Relaxed crystal structures

Tl2CdGeTe4 (I-42m), relaxed in HSE06:
{"group": "I-42m", "cell": {"a": 8.568, "c": 7.176}, "sites": [["Tl", "4c", 0, 0.5, 0], ["Cd", "2a", 0, 0, 0], ["Ge", "2b", 0, 0, 0.5], ["Te", "8i", 0.1702, 0.1702, 0.2776]]}

Ag2HgGeTe4 (I-4), relaxed in HSE06:
{"group": "I-4", "cell": {"a": 6.442, "c": 12.503}, "sites": [["Ag", "2a", 0, 0, 0], ["Ag", "2c", 0, 0.5, 0.25], ["Hg", "2b", 0, 0, 0.5], ["Ge", "2d", 0, 0.5, 0.75], ["Te", "8g", 0.2322, 0.2611, 0.8692]]}

Na2BaGeTe4 (I-42m), relaxed in HSE06:
{"group": "I-42m", "cell": {"a": 7.903, "c": 8.455}, "sites": [["Na", "4c", 0, 0.5, 0], ["Ba", "2a", 0, 0, 0], ["Ge", "2b", 0, 0, 0.5], ["Te", "8i", 0.1932, 0.1932, 0.3286]]}

BaAg2GeS4 (I-42m), relaxed in HSE06:
{"group": "I-42m", "cell": {"a": 6.833, "c": 8.193}, "sites": [["Ag", "4d", 0, 0.5, 0.25], ["Ba", "2a", 0, 0, 0], ["Ge", "2b", 0, 0, 0.5], ["S", "8i", 0.1882, 0.1882, 0.3456]]}

Li2MgGeTe4 (I-4), relaxed in HSE06:
{"group": "I-4", "cell": {"a": 6.436, "c": 12.081}, "sites": [["Li", "2a", 0, 0, 0], ["Li", "2c", 0, 0.5, 0.25], ["Mg", "2b", 0, 0, 0.5], ["Ge", "2d", 0, 0.5, 0.75], ["Te", "8g", 0.2301, 0.2616, 0.872]]}

Ag2BeGeO4 (I-4), relaxed in HSE06:
{"group": "I-4", "cell": {"a": 4.957, "c": 7.722}, "sites": [["Ag", "2a", 0, 0, 0], ["Ag", "2c", 0, 0.5, 0.25], ["Be", "2b", 0, 0, 0.5], ["Ge", "2d", 0, 0.5, 0.75], ["O", "8g", 0.1327, 0.2414, 0.6198]]}

Li2CaGeO4 (I-42m), relaxed in HSE06:
{"group": "I-42m", "cell": {"a": 5.105, "c": 6.683}, "sites": [["Li", "4d", 0, 0.5, 0.25], ["Ca", "2a", 0, 0, 0], ["Ge", "2b", 0, 0, 0.5], ["O", "8i", 0.2024, 0.2024, 0.3535]]}

Li2ZnGeS4 (I-4), relaxed in HSE06:
{"group": "I-4", "cell": {"a": 5.579, "c": 10.323}, "sites": [["Li", "2a", 0, 0, 0], ["Li", "2c", 0, 0.5, 0.25], ["Zn", "2b", 0, 0, 0.5], ["Ge", "2d", 0, 0.5, 0.75], ["S", "8g", 0.2273, 0.2642, 0.6274]]}

Li2BaGeS4 (I-42m), relaxed in HSE06:
{"group": "I-42m", "cell": {"a": 6.641, "c": 8.168}, "sites": [["Li", "4d", 0, 0.5, 0.25], ["Ba", "2a", 0, 0, 0], ["Ge", "2b", 0, 0, 0.5], ["S", "8i", 0.1915, 0.1915, 0.3413]]}
